Relaxed structures from a DFT study of interstitial Ta at the 30° Shockley partial in Si (Fd-3m)

They can include metastable forms and reference structures, such as a clean host or a free molecule. Learned potentials proposed many of the starting structures, and made any amorphous part.

The defect in the dipole's cell (Si576Ta, net moment 1 μB), relaxed in r2SCAN:
577
Lattice="20.5541 -18.8822 0.9265 19.5229 18.8822 -0.7957 0 0 15.3992" pbc="T T T"
Si 11.991 9.031 -0.319
Si 27.563 9.833 -0.272
Si 25.373 6.668 -0.173
Si 25.362 9.018 -0.182
Si 14.232 9.81 -0.203
Si 14.259 12.177 -0.183
Si 16.549 3.532 -0.083
Si 23.228 3.528 -0.066
Si 16.497 5.888 -0.149
Si 23.165 5.88 -0.123
Si 18.723 6.666 -0.119
Si 18.707 9.023 -0.137
Si 20.931 9.805 -0.132
Si 20.939 12.162 -0.105
Si 23.158 12.948 -0.131
Si 16.501 12.951 -0.117
Si 23.193 15.305 -0.066
Si 21.019 2.739 -0.043
Si 16.56 15.31 -0.045
Si 18.802 16.105 -0.019
Si 12.378 -0.409 0.14
Si 18.912 -0.398 0.082
Si 14.55 0.391 0.068
Si 21.117 0.385 0.062
Si 12.421 -2.776 0.266
Si 25.757 -2.747 0.252
Si 28.087 -6.66 0.402
Si 10.288 -6.033 0.435
Si 10.282 -3.724 0.435
Si 30.328 -3.445 0.441
Si 30.322 -5.836 0.502
Si 8.046 -6.719 0.551
Si 5.875 -2.771 0.668
Si 32.6 -2.723 0.817
Si 5.95 -0.39 0.847
Si 3.786 0.41 0.94
Si 39.554 -0.41 1.064
Si 37.365 0.395 1.114
Si 4.064 2.764 1.162
Si 6.332 3.531 1.243
Si 32.828 -0.383 1.255
Si 6.377 5.896 1.319
Si 33.126 3.6 1.417
Si 33.145 5.931 1.474
Si 8.625 6.649 1.518
Si 28.656 6.736 1.522
Si 28.688 9.075 1.627
Si 10.875 9.842 1.578
Si 9.184 -0.622 1.717
Si 10.949 2.696 1.68
Si 30.917 2.889 1.654
Si 13.134 5.881 1.68
Si 26.48 5.883 1.746
Si 15.356 9.03 1.736
Si 13.172 3.518 1.762
Si 26.557 3.532 1.8
Si 19.843 5.88 1.814
Si 15.365 6.668 1.76
Si 22.061 6.662 1.806
Si 22.039 9.015 1.789
Si 17.589 9.808 1.784
Si 24.255 9.797 1.754
Si 24.254 12.147 1.776
Si 17.607 12.168 1.811
Si 19.836 12.952 1.829
Si 28.824 -0.377 1.936
Si 24.475 0.388 1.94
Si 17.68 2.744 1.864
Si 24.354 2.742 1.859
Si 19.898 3.525 1.871
Si 19.887 15.309 1.899
Si 22.112 16.106 1.882
Si 15.596 -0.398 2.042
Si 22.27 -0.402 1.978
Si 11.245 0.37 2.037
Si 17.801 0.392 2.005
Si 17.971 -16.117 2.09
Si 20.194 -15.32 2.074
Si 20.243 -12.963 2.148
Si 20.176 -3.536 2.113
Si 15.724 -2.752 2.128
Si 22.394 -2.755 2.119
Si 15.825 -12.159 2.195
Si 22.471 -12.178 2.166
Si 15.819 -9.81 2.229
Si 22.486 -9.818 2.196
Si 18.035 -9.026 2.192
Si 24.719 -9.04 2.243
Si 18.014 -6.673 2.179
Si 24.708 -6.678 2.222
Si 13.569 -5.903 2.242
Si 20.231 -5.891 2.169
Si 13.526 -3.55 2.192
Si 26.902 -3.526 2.219
Si 30.895 0.612 2.208
Si 26.94 -5.89 2.3
Si 9.168 -2.882 2.327
Si 29.127 -2.703 2.298
Si 29.2 -9.851 2.402
Si 11.393 -9.065 2.352
Si 11.375 -6.726 2.371
Si 31.449 -6.658 2.461
Si 6.94 -5.952 2.496
Si 6.959 -3.614 2.543
Si 33.699 -5.905 2.658
Si 33.744 -3.54 2.729
Si 7.254 0.367 2.696
Si 36.013 -2.775 2.812
Si 2.716 -0.407 2.858
Si 0.525 0.398 2.91
Si 36.289 -0.42 3.03
Si 34.122 0.38 3.11
Si 7.477 2.707 3.15
Si 34.204 2.76 3.288
Si 29.714 6.079 3.437
Si 32.019 6.711 3.379
Si 9.747 3.434 3.536
Si 29.769 3.716 3.524
Si 9.752 5.826 3.477
Si 11.992 9.031 3.532
Si 11.987 6.65 3.578
Si 14.23 9.814 3.649
Si 27.581 9.818 3.583
Si 14.317 2.738 3.728
Si 27.652 2.757 3.736
Si 16.493 5.884 3.7
Si 23.183 5.881 3.73
Si 18.719 6.665 3.729
Si 25.395 6.672 3.689
Si 18.706 9.022 3.711
Si 25.371 9.022 3.668
Si 20.93 9.806 3.716
Si 14.252 12.184 3.672
Si 20.945 12.163 3.742
Si 16.495 12.953 3.739
Si 23.167 12.95 3.716
Si 27.688 0.391 3.838
Si 21.029 2.742 3.805
Si 16.543 3.527 3.768
Si 23.238 3.527 3.782
Si 16.547 15.313 3.814
Si 23.215 15.308 3.778
Si 18.787 16.105 3.837
Si 18.956 -0.395 3.921
Si 25.517 -0.406 3.913
Si 14.438 0.388 3.949
Si 21.161 0.389 3.901
Si 21.275 -16.116 3.995
Si 16.887 -15.321 4.038
Si 23.517 -15.321 4.021
Si 19.056 -2.749 4.028
Si 12.225 -0.426 4.047
Si 16.923 -12.967 4.094
Si 23.575 -12.962 4.095
Si 19.14 -12.172 4.082
Si 19.143 -9.815 4.112
Si 21.368 -9.034 4.118
Si 21.348 -6.678 4.103
Si 16.901 -5.891 4.105
Si 23.574 -5.9 4.131
Si 16.848 -3.538 4.053
Si 23.522 -3.545 4.066
Si 12.414 -2.772 4.122
Si 25.741 -2.751 4.106
Si 25.817 -12.187 4.161
Si 25.843 -9.82 4.183
Si 14.704 -9.029 4.161
Si 14.69 -6.678 4.154
Si 12.503 -9.844 4.253
Si 28.083 -9.039 4.299
Si 28.091 -6.659 4.251
Si 10.244 -5.911 4.291
Si 30.33 -5.84 4.348
Si 10.224 -3.551 4.298
Si 30.344 -3.451 4.286
Si 8.044 -6.72 4.402
Si 5.917 -2.791 4.511
Si 6.131 -0.429 4.635
Si 30.922 0.541 4.643
Si 32.631 -2.735 4.652
Si 3.923 0.392 4.743
Si 32.999 -0.404 5.017
Si 39.489 -0.409 4.954
Si 37.295 0.394 5.018
Si 4.083 2.756 5.001
Si 6.345 3.52 5.076
Si 33.174 3.579 5.239
Si 6.385 5.889 5.159
Si 33.221 5.987 5.343
Si 30.968 2.713 5.443
Ta 30.916 5.178 5.424
Si 8.63 6.647 5.363
Si 10.874 9.843 5.429
Si 10.921 2.682 5.545
Si 13.126 5.87 5.533
Si 28.668 6.736 5.476
Si 28.698 9.064 5.494
Si 13.158 3.503 5.616
Si 26.497 5.886 5.614
Si 15.36 6.661 5.609
Si 22.057 6.661 5.65
Si 15.355 9.024 5.584
Si 22.037 9.014 5.637
Si 17.589 9.804 5.632
Si 24.252 9.796 5.6
Si 24.25 12.145 5.629
Si 28.972 -0.365 5.691
Si 17.684 2.746 5.71
Si 24.344 2.743 5.719
Si 19.9 3.527 5.717
Si 26.539 3.541 5.65
Si 19.842 5.881 5.66
Si 17.611 12.163 5.658
Si 19.841 12.951 5.675
Si 19.894 15.308 5.741
Si 22.122 16.107 5.722
Si 15.631 -0.398 5.846
Si 17.828 0.394 5.825
Si 24.444 0.389 5.837
Si 20.179 -15.32 5.934
Si 22.248 -0.402 5.858
Si 17.951 -16.119 5.954
Si 20.234 -12.963 6.003
Si 22.464 -12.174 6.02
Si 15.88 -12.128 6.049
Si 22.485 -9.815 6.047
Si 18.042 -9.019 6.044
Si 18.014 -6.667 6.033
Si 20.231 -5.889 6.022
Si 13.533 -3.552 6.04
Si 20.175 -3.535 5.966
Si 15.731 -2.751 5.97
Si 22.391 -2.755 5.972
Si 11.089 0.35 5.987
Si 15.819 -9.78 6.081
Si 24.719 -9.035 6.095
Si 24.713 -6.672 6.071
Si 13.576 -5.904 6.084
Si 26.947 -5.881 6.147
Si 26.914 -3.514 6.064
Si 29.151 -2.696 6.136
Si 11.391 -9.06 6.173
Si 11.379 -6.726 6.17
Si 29.201 -9.852 6.25
Si 31.444 -6.656 6.316
Si 9.143 -2.872 6.305
Si 6.936 -5.958 6.351
Si 6.942 -3.621 6.423
Si 33.69 -5.898 6.517
Si 33.73 -3.53 6.6
Si 7.09 0.395 6.649
Si 35.994 -2.768 6.674
Si 2.777 -0.406 6.654
Si 0.583 0.398 6.718
Si 36.15 -0.405 6.93
Si 9.14 -0.62 6.959
Si 33.944 0.421 7.045
Si 7.448 2.725 7.02
Si 34.158 2.776 7.177
Si 9.745 5.831 7.33
Si 9.732 3.443 7.392
Si 29.873 3.474 7.395
Si 11.983 6.651 7.428
Si 32.061 6.792 7.362
Si 11.992 9.03 7.38
Si 27.568 9.823 7.423
Si 16.498 5.888 7.549
Si 29.838 5.967 7.487
Si 25.368 6.667 7.528
Si 25.363 9.017 7.514
Si 14.232 9.81 7.496
Si 14.258 12.177 7.516
Si 27.85 0.428 7.635
Si 14.33 2.738 7.575
Si 27.661 2.776 7.563
Si 16.55 3.532 7.616
Si 23.223 3.528 7.633
Si 23.162 5.88 7.58
Si 18.723 6.666 7.579
Si 18.706 9.023 7.562
Si 20.93 9.805 7.566
Si 20.939 12.162 7.593
Si 23.159 12.948 7.567
Si 16.501 12.951 7.583
Si 23.193 15.305 7.632
Si 25.638 -0.395 7.734
Si 21.016 2.74 7.657
Si 16.56 15.31 7.655
Si 18.801 16.105 7.681
Si 21.289 -16.116 7.837
Si 12.379 -0.409 7.84
Si 18.915 -0.395 7.782
Si 14.55 0.391 7.767
Si 21.119 0.387 7.763
Si 16.859 -15.324 7.901
Si 23.529 -15.324 7.86
Si 23.581 -12.964 7.938
Si 19.133 -12.174 7.937
Si 16.843 -3.529 7.905
Si 23.532 -3.535 7.914
Si 19.05 -2.747 7.88
Si 16.911 -12.968 7.979
Si 25.823 -12.193 8.004
Si 19.143 -9.816 7.965
Si 25.844 -9.824 8.03
Si 14.713 -9.01 8.021
Si 21.369 -9.032 7.969
Si 14.688 -6.665 8.01
Si 21.354 -6.674 7.953
Si 16.898 -5.881 7.958
Si 23.581 -5.893 7.98
Si 12.421 -2.776 7.965
Si 25.758 -2.745 7.953
Si 12.498 -9.772 8.101
Si 28.083 -9.041 8.147
Si 28.087 -6.66 8.102
Si 10.288 -6.033 8.135
Si 10.283 -3.725 8.135
Si 30.328 -3.444 8.144
Si 30.322 -5.836 8.202
Si 8.048 -6.726 8.251
Si 5.877 -2.773 8.368
Si 32.598 -2.717 8.525
Si 5.951 -0.391 8.546
Si 3.787 0.409 8.638
Si 39.551 -0.409 8.764
Si 37.36 0.396 8.815
Si 4.064 2.764 8.861
Si 6.332 3.531 8.941
Si 32.818 -0.375 8.98
Si 6.377 5.895 9.017
Si 33.126 3.606 9.14
Si 33.15 5.937 9.212
Si 8.626 6.649 9.217
Si 28.648 6.731 9.35
Si 28.692 9.072 9.322
Si 10.875 9.841 9.278
Si 9.184 -0.622 9.415
Si 10.949 2.696 9.379
Si 30.923 2.882 9.374
Si 13.134 5.881 9.38
Si 26.465 5.886 9.448
Si 15.357 9.029 9.435
Si 24.254 9.798 9.448
Si 13.172 3.518 9.461
Si 26.542 3.537 9.494
Si 19.837 5.88 9.514
Si 15.365 6.668 9.458
Si 22.053 6.662 9.505
Si 22.037 9.015 9.488
Si 17.589 9.808 9.483
Si 24.254 12.147 9.474
Si 17.607 12.167 9.51
Si 19.837 12.952 9.527
Si 28.834 -0.372 9.643
Si 24.476 0.388 9.641
Si 17.678 2.745 9.564
Si 24.345 2.741 9.558
Si 19.895 3.526 9.571
Si 19.887 15.309 9.598
Si 22.113 16.106 9.581
Si 15.595 -0.397 9.742
Si 22.271 -0.401 9.679
Si 11.245 0.37 9.736
Si 17.801 0.393 9.704
Si 17.967 -16.118 9.796
Si 20.192 -15.32 9.777
Si 20.178 -3.535 9.813
Si 22.395 -2.754 9.818
Si 15.725 -2.75 9.828
Si 20.242 -12.963 9.851
Si 15.828 -12.154 9.917
Si 22.471 -12.178 9.866
Si 15.822 -9.805 9.931
Si 22.486 -9.818 9.896
Si 18.037 -9.024 9.893
Si 24.719 -9.039 9.943
Si 18.016 -6.67 9.88
Si 24.708 -6.677 9.922
Si 13.57 -5.897 9.944
Si 20.233 -5.889 9.87
Si 13.526 -3.546 9.893
Si 26.903 -3.525 9.919
Si 26.94 -5.889 10
Si 9.168 -2.882 10.026
Si 29.127 -2.701 9.999
Si 30.894 0.618 9.971
Si 29.2 -9.851 10.101
Si 11.391 -9.047 10.055
Si 11.372 -6.712 10.077
Si 31.45 -6.658 10.161
Si 6.942 -5.956 10.195
Si 6.96 -3.617 10.243
Si 33.7 -5.906 10.358
Si 33.745 -3.542 10.432
Si 7.255 0.367 10.395
Si 36.013 -2.776 10.513
Si 2.718 -0.407 10.556
Si 0.528 0.398 10.607
Si 36.292 -0.421 10.734
Si 34.127 0.381 10.826
Si 7.477 2.707 10.849
Si 34.206 2.761 11.012
Si 32.035 6.718 11.135
Si 9.747 3.434 11.236
Si 9.752 5.826 11.176
Si 29.797 6.02 11.245
Si 11.992 9.031 11.231
Si 29.794 3.714 11.257
Si 11.987 6.65 11.277
Si 14.231 9.813 11.348
Si 27.581 9.812 11.282
Si 14.316 2.738 11.429
Si 27.654 2.768 11.419
Si 16.49 5.884 11.401
Si 23.17 5.88 11.43
Si 18.716 6.664 11.43
Si 25.377 6.675 11.386
Si 18.706 9.021 11.411
Si 25.366 9.024 11.365
Si 20.93 9.806 11.415
Si 14.253 12.181 11.371
Si 20.945 12.164 11.441
Si 23.167 12.95 11.415
Si 16.496 12.952 11.438
Si 27.697 0.401 11.54
Si 21.024 2.741 11.505
Si 16.542 3.526 11.468
Si 23.231 3.526 11.481
Si 16.549 15.312 11.513
Si 23.215 15.308 11.477
Si 18.789 16.105 11.537
Si 18.954 -0.395 11.62
Si 25.524 -0.399 11.614
Si 14.437 0.388 11.649
Si 21.158 0.388 11.6
Si 21.278 -16.116 11.694
Si 16.889 -15.314 11.745
Si 23.519 -15.321 11.719
Si 19.056 -2.749 11.728
Si 12.224 -0.425 11.747
Si 16.928 -12.957 11.817
Si 23.578 -12.962 11.793
Si 19.145 -12.171 11.787
Si 19.147 -9.814 11.814
Si 21.37 -9.032 11.818
Si 21.35 -6.676 11.803
Si 16.903 -5.889 11.805
Si 23.576 -5.897 11.831
Si 16.848 -3.537 11.752
Si 23.525 -3.541 11.766
Si 12.413 -2.77 11.824
Si 25.745 -2.746 11.806
Si 25.819 -12.187 11.859
Si 12.511 -9.832 11.945
Si 25.843 -9.819 11.882
Si 14.715 -9.025 11.866
Si 14.692 -6.676 11.856
Si 28.083 -9.039 11.998
Si 28.092 -6.659 11.951
Si 10.242 -5.905 11.997
Si 30.33 -5.84 12.047
Si 10.222 -3.546 12.001
Si 30.344 -3.451 11.985
Si 8.044 -6.722 12.104
Si 5.917 -2.791 12.21
Si 6.131 -0.429 12.334
Si 32.63 -2.737 12.353
Si 3.924 0.392 12.442
Si 30.939 0.608 12.424
Si 32.991 -0.408 12.723
Si 39.497 -0.409 12.652
Si 37.307 0.395 12.715
Si 4.085 2.756 12.7
Si 6.347 3.521 12.775
Si 6.385 5.889 12.858
Si 33.137 3.613 12.953
Si 33.145 5.95 13.032
Si 30.938 2.861 13.081
Si 8.63 6.647 13.062
Si 10.874 9.843 13.128
Si 10.921 2.683 13.245
Si 13.125 5.87 13.234
Si 28.693 6.725 13.195
Si 28.69 9.062 13.202
Si 13.157 3.503 13.316
Si 26.542 3.544 13.344
Si 26.497 5.896 13.3
Si 15.359 6.661 13.31
Si 15.355 9.024 13.284
Si 22.036 9.015 13.336
Si 17.589 9.804 13.332
Si 24.252 9.797 13.301
Si 24.248 12.145 13.329
Si 28.987 -0.36 13.392
Si 17.682 2.745 13.411
Si 24.344 2.744 13.415
Si 19.898 3.526 13.419
Si 19.837 5.88 13.361
Si 22.052 6.663 13.351
Si 17.611 12.163 13.357
Si 19.841 12.95 13.374
Si 19.895 15.308 13.441
Si 22.123 16.106 13.422
Si 15.63 -0.399 13.546
Si 17.826 0.393 13.525
Si 24.441 0.39 13.534
Si 20.187 -15.319 13.633
Si 22.245 -0.402 13.556
Si 17.961 -16.118 13.653
Si 20.244 -12.961 13.703
Si 22.471 -12.173 13.719
Si 22.487 -9.814 13.747
Si 18.039 -9.024 13.743
Si 18.013 -6.671 13.733
Si 20.23 -5.89 13.722
Si 13.532 -3.553 13.741
Si 20.174 -3.536 13.666
Si 15.729 -2.753 13.67
Si 22.39 -2.755 13.672
Si 11.088 0.351 13.687
Si 15.831 -12.154 13.75
Si 15.824 -9.805 13.78
Si 24.721 -9.033 13.795
Si 24.715 -6.67 13.771
Si 13.575 -5.906 13.785
Si 26.949 -5.879 13.846
Si 26.917 -3.512 13.764
Si 29.154 -2.692 13.833
Si 29.201 -9.852 13.95
Si 11.39 -9.067 13.875
Si 11.378 -6.729 13.872
Si 31.445 -6.656 14.015
Si 9.141 -2.868 14.006
Si 6.933 -5.956 14.051
Si 6.941 -3.619 14.122
Si 33.692 -5.902 14.215
Si 33.733 -3.535 14.295
Si 7.089 0.397 14.349
Si 35.996 -2.769 14.372
Si 2.779 -0.406 14.354
Si 0.587 0.398 14.418
Si 36.165 -0.405 14.625
Si 9.139 -0.617 14.662
Si 33.961 0.416 14.728
Si 7.447 2.726 14.72
Si 34.168 2.777 14.856
Si 9.744 5.832 15.031
Si 32.04 6.716 14.975
Si 9.731 3.444 15.092
Si 29.855 3.539 15.082
Si 29.846 5.897 15.056
Si 11.982 6.651 15.129
Si 27.843 0.418 15.327
Si 14.33 2.738 15.275
Si 27.663 2.764 15.262
Si 25.632 -0.397 15.431
Si 21.294 -16.116 15.536
Si 16.868 -15.318 15.595
Si 23.532 -15.323 15.559
Si 23.584 -12.964 15.638
Si 19.137 -12.174 15.633
Si 16.839 -3.536 15.604
Si 23.531 -3.536 15.613
Si 19.047 -2.751 15.579
Si 16.917 -12.961 15.659
Si 25.825 -12.193 15.705
Si 19.145 -9.816 15.664
Si 25.845 -9.824 15.729
Si 14.708 -9.031 15.714
Si 21.369 -9.032 15.668
Si 14.681 -6.681 15.708
Si 21.354 -6.674 15.652
Si 16.892 -5.89 15.656
Si 23.581 -5.893 15.68
Si 12.496 -9.82 15.797
Si 28.083 -9.041 15.847
